Relaxed surfaces of AcTaO4 (C2/c)

Miller indices refer to the conventional cell with roughly a = 7.5 Å, b = 11.8 Å, c = 5.3 Å, beta = 131.4°. A slab's termination, or an adsorbate's site, needn't be the most stable one. Unless it was free, the lattice is the bulk crystal's, which may come from another functional.

A (11-1) slab (6 Ac, 24 O and 6 Ta atoms), relaxed in r2SCAN:
36
Lattice="5.7987 0 0 -2.6658 6.4456 0 0 0 29.375" pbc="T T F"
O 3.946 0.992 7.899
Ac 3.001 5.655 8.182
O 2.27 3.391 8.274
Ta 2.848 1.853 9.109
O -0.804 4.451 9.087
O 1.346 0.756 9.479
O 1.644 5.798 10.123
Ta 0.106 4.782 10.627
O 3.675 2.232 10.758
O 0.814 3.182 11.231
Ac -0.158 0.913 11.734
O -1.251 5.255 11.892
O 1.322 5.64 12.771
Ac 2.779 3.471 12.866
O 1.828 1.132 13.342
O 4.732 2.156 13.784
Ta -0.128 5.977 13.969
O -1.544 4.834 14.57
O 1.077 3.867 14.805
Ta -0.339 2.724 15.406
O 3.265 0.1 15.591
O 0.37 1.123 16.033
Ac 2.552 5.229 16.509
O 4.009 3.061 16.604
O 0.784 3.445 17.483
Ac 2.357 1.343 17.641
O -1.281 5.519 18.144
O 4.322 0.023 18.617
Ta -0.573 3.919 18.748
O 3.688 2.903 19.252
O 0.853 1.499 19.896
Ta 5.149 0.402 20.266
O 0.336 4.25 20.288
O 3.062 5.31 21.101
Ac 2.331 3.046 21.193
O 4.051 1.263 21.476

A (110) slab (6 Ac, 24 O and 6 Ta atoms), relaxed in r2SCAN:
36
Lattice="5.218 0 0 2.3494 6.5676 0 0 0 29.9815" pbc="T T F"
O 0.583 0.765 7.803
Ac 4.187 2.725 8.154
O 5.137 5.017 8.627
O 2.579 4.533 8.793
Ta 3.841 6.377 9.097
O 2.834 1.159 9.406
O 5.446 2.822 10.108
Ta 6.549 4.36 10.272
O 2.849 6.355 10.721
O 5.566 5.518 11.4
O 2.555 3.562 11.451
Ac 3.915 1.392 11.74
Ac 3.663 5.153 13.072
O 5.146 3.014 13.216
O 2.269 1.033 13.664
O 4.888 0.367 13.991
Ta 1.048 2.279 14.507
O 2.189 3.744 14.696
O 4.859 5.363 15.285
Ta 3.651 0.26 15.475
O 5.029 2.173 15.991
O 2.43 1.506 16.318
O 7.121 6.093 16.765
Ac 3.386 3.954 16.91
Ac 0.784 1.147 18.241
O 4.493 5.545 18.53
O 1.482 3.589 18.582
O 4.199 2.752 19.26
Ta 5.718 4.747 19.709
O 6.82 6.285 19.874
O 1.865 1.38 20.576
Ta 3.207 2.73 20.885
O 4.47 4.574 21.188
O 1.912 4.09 21.355
Ac 2.861 6.382 21.828
O 4.115 1.774 22.179

A (021) slab (8 Ac, 32 O and 8 Ta atoms), relaxed in r2SCAN:
48
Lattice="7.1667 0 0 -0.4464 7.4321 0 0 0 29.9609" pbc="T T F"
O 1.586 0.209 8.803
O 1.116 4.633 9.237
O 5.671 5.694 9.303
O 5.49 2.87 9.433
Ac 6.457 0.557 9.929
Ta 2.067 6.422 9.946
Ac 2.899 2.655 9.989
O 3.905 0.286 10.128
Ta 6.549 4.299 10.053
O 3.163 4.96 10.812
O 0.599 2.586 11.092
O 0.753 6.731 11.197
O 6.184 4.545 11.93
O 3.58 2.353 12.408
O 6.079 0.874 12.455
Ta 0.166 2.844 13
Ac 3.849 4.752 13.193
O 2.874 7.068 13.173
Ta 4.447 1.073 13.47
O 1.32 4.235 13.456
Ac 0.285 6.542 13.544
O 1.066 1.547 14.008
O 5.752 3.041 14.085
O 5.18 6.651 14.617
O 4.083 1.364 15.344
O 3.512 4.974 15.876
O 1.031 6.469 15.953
Ac 1.812 1.473 16.417
O 0.777 3.78 16.505
Ta 4.816 6.942 16.491
O 6.39 0.947 16.788
Ac 5.414 3.263 16.767
Ta 1.931 5.171 16.961
O 3.185 7.141 17.506
O 5.684 5.663 17.553
O 3.08 3.47 18.03
O 1.344 1.284 18.764
O 1.497 5.429 18.869
O 6.1 3.055 19.149
O 5.805 0.297 19.833
Ta 2.715 3.716 19.908
Ac 3.253 0.026 20.032
Ta 0.03 1.593 20.014
Ac 6.365 5.36 19.971
O 3.773 5.145 20.528
O 3.592 2.321 20.657
O 0.981 3.382 20.724
O 0.957 0.374 21.158

A (22-1) slab (8 Ac, 32 O and 8 Ta atoms), relaxed in r2SCAN:
48
Lattice="6.9751 0 0 0.4586 8.1278 0 0 0 28.4942" pbc="T T F"
O 4.517 7.14 7.885
O 2.395 4.415 8.764
O 7.139 6.523 8.997
O 6.838 3.098 9.134
Ac 4.345 2.998 9.516
Ta 0.759 4.772 9.487
Ac 0.775 0.64 9.601
Ta 4.913 6.964 9.584
O 5.268 0.555 10.078
O 5.231 5.1 10.207
O 3.161 7.346 10.29
O 2.37 2.331 10.911
O 1.089 5.031 11.295
O 0.273 0.257 11.91
O 4.933 2.422 11.951
O 5.183 7.002 12.329
Ta 5.476 0.612 12.472
Ac 2.586 6.671 12.649
Ta 2.68 2.608 12.742
Ac 6.048 4.649 12.765
O 3.468 4.313 13.132
O 3.203 0.849 13.302
O 0.942 2.886 13.341
O 0.642 6.127 14.219
O 5.819 0.875 14.275
O 5.519 4.116 15.153
O 3.258 6.153 15.192
O 2.993 2.689 15.362
Ac 0.414 2.353 15.729
Ac 3.875 0.331 15.845
Ta 3.781 4.394 15.752
Ta 0.985 6.39 16.022
O 1.279 0 16.165
O 1.528 4.58 16.543
O 6.188 6.745 16.584
O 5.372 1.971 17.199
O 4.091 4.671 17.583
O 3.759 7.784 18.204
O 1.231 1.902 18.287
O 1.194 6.447 18.416
Ta 1.549 0.038 18.91
Ac 5.687 6.362 18.893
Ta 5.702 2.23 19.007
Ac 2.116 4.004 18.978
O 6.598 3.903 19.361
O 6.297 0.478 19.497
O 4.066 2.587 19.731
O 2.403 7.99 20.609

A (33-1) slab (12 Ac, 48 O and 12 Ta atoms), relaxed in r2SCAN:
72
Lattice="6.9751 0 0 -1.299 12.316 0 0 0 29.7337" pbc="T T F"
O 2.812 11.23 7.794
O 5.445 10.83 8.935
Ac 0.838 0.765 9.091
O 0.659 8.799 9.254
Ta 3.182 11.481 9.489
O 5.409 0.83 9.708
O 2.048 2.865 9.7
O 5.084 7.628 9.917
Ta -0.964 9.316 9.912
O 1.417 11.978 10.105
Ac 2.588 7.648 10.31
O 3.546 9.856 10.558
O 4.853 3.189 10.958
O 3.363 5.335 11.005
Ac 5.89 5.448 11.032
Ta 2.634 3.555 11.294
O 0.333 1.153 11.447
O -0.646 10.045 11.601
Ta 5.512 1.606 11.84
O 0.554 7.357 11.825
O 0.975 4.212 11.972
O 3.401 12.263 12.276
Ac 0.86 12.038 12.548
O 3.047 2.154 12.555
O 3.23 7.623 12.768
Ac 4.28 10.058 13.097
O 5.399 5.652 13.36
O 1.737 9.789 13.432
O 5.804 2.389 13.531
Ta 0.846 8.133 13.498
Ta 3.708 6.214 13.985
O -1.131 11.86 14.141
O -0.83 8.567 14.15
O 2.934 4.518 14.269
Ac 0.382 4.199 14.534
O 1.466 6.698 14.592
O 1.48 12.179 15.141
Ac 3.863 2.362 15.2
O 1.311 2.042 15.465
O 4.077 7.016 15.592
O 3.776 10.31 15.583
Ta 0.537 0.346 15.749
O 5.416 4.172 16.202
Ta 2.1 10.744 16.236
O 1.209 9.087 16.301
O 5.821 0.908 16.374
Ac 5.641 8.819 16.636
O -0.284 11.253 16.966
O 1.198 4.406 17.179
Ac 2.086 6.838 17.186
O -0.454 6.614 17.458
O 3.27 2.348 17.762
Ta 5.708 4.955 17.894
O 2.393 11.52 17.909
O 3.592 8.832 18.133
O 3.913 5.408 18.287
Ta 1.612 3.005 18.44
Ac 5.33 1.112 18.702
O 0.882 1.225 18.728
O 6.368 3.372 18.775
O -0.6 9.021 19.176
Ac 0.358 11.228 19.424
O 1.529 6.898 19.628
Ta 3.91 9.561 19.822
O 4.838 11.248 19.816
O 2.197 3.696 20.034
O 5.811 5.731 20.025
Ta -0.236 7.395 20.244
O 2.287 10.077 20.48
Ac 3.407 5.795 20.643
O 4.476 8.046 20.798
O 0.135 7.646 21.94

A (20-1) slab (6 Ac, 24 O and 6 Ta atoms), relaxed in r2SCAN:
36
Lattice="7.1667 0 0 -2.5432 6.7003 0 0 0 27.8277" pbc="T T F"
O -0.588 6.005 7.928
Ac 3.663 3.093 9.345
O 1.434 1.697 9.385
Ta -1.37 6.481 9.427
O 4.094 5.47 9.51
O -1.08 3.02 9.698
O -0.144 5.976 10.757
Ta 0.228 2.632 10.925
O 1.935 3.7 10.99
Ac 2.323 6.212 11.262
O -0.105 0.795 11.363
O 4.064 1.989 11.462
O -0.463 3.502 12.463
O 3.619 4.727 12.905
Ta 3.285 2.815 12.965
Ac -1.206 5.912 13.079
O 1.76 1.738 13.182
O 1.333 6.147 13.549
O 4.487 2.286 14.279
O 4.059 6.695 14.646
Ac -0.141 2.521 14.749
O 2.2 3.706 14.923
Ta 2.534 5.619 14.862
O -0.884 4.931 15.364
O 1.755 6.444 16.365
O 1.301 0.938 16.465
Ac 3.496 2.221 16.566
O 3.885 4.733 16.838
Ta -1.575 5.801 16.903
O 5.964 2.458 17.071
O -0.267 5.413 18.13
O 1.725 2.964 18.317
O 6.929 0.036 18.442
Ta 0.022 1.952 18.401
Ac 2.157 5.34 18.482
O -0.759 2.428 19.9

A (11-2) slab (10 Ac, 40 O and 10 Ta atoms), relaxed in r2SCAN with the first 32 atoms held:
60
Lattice="6.9751 0 0 -0.7852 10.6103 0 0 0 31.0513" pbc="T T F"
O 0.22 1.454 12.704
Ac 1.328 5.822 12.804
O 3.944 6.392 12.855
O 6.374 4.223 13.074
O 2.818 0.567 13.173
O 4.462 9.008 13.392
Ac 0.103 9.578 13.443
O 1.996 3.336 13.544
O -0.494 7.202 14.034
Ta 6.686 2.696 14.094
O 4.926 2.378 14.615
Ta 4.721 6.884 14.555
O 2.436 6.244 15.106
Ac 4.33 0.002 15.206
O -0.029 0.572 15.257
O 1.615 9.013 15.476
O 5.034 5.357 15.575
O 0.488 3.188 15.794
Ac 3.104 3.758 15.845
O 4.212 8.126 15.946
O 2.507 1.382 16.436
Ta 1.927 7.486 16.496
Ta 0.747 1.064 16.957
O 0.167 7.168 17.017
O 5.438 0.424 17.508
Ac 6.546 4.792 17.608
O 2.187 5.362 17.659
O 4.616 3.193 17.878
O 0.275 10.147 17.977
O 2.704 7.978 18.196
Ac 5.32 8.548 18.247
O 0.238 2.306 18.347
O 2.092 4.416 8.351
O 6.342 3.315 9.492
Ta 1.185 4.027 9.8
Ac 6.102 1.215 10.454
O 1.582 2.011 10.496
O 4.348 7.35 10.481
O 0.324 5.57 10.551
Ac 4.89 4.992 10.827
O 3.778 10.046 10.802
O 2.533 4.244 11.228
O 4.362 2.407 11.604
Ta 3.586 8.47 11.719
Ta 2.587 2.178 12.145
O 1.741 8.229 12.067
Ta 4.847 1.582 18.907
O 4.907 6.141 18.984
Ta 3.062 5.9 19.333
O 3.071 1.353 19.448
O 4.116 10.126 19.823
O 2.871 4.324 20.249
Ac 1.759 9.378 20.225
O -0.651 8.8 20.5
O 5.852 1.749 20.555
Ac 1.332 2.544 20.597
O 2.3 7.02 20.571
Ta 5.464 10.343 21.251
O 1.092 0.445 21.559
O 4.556 9.954 22.701
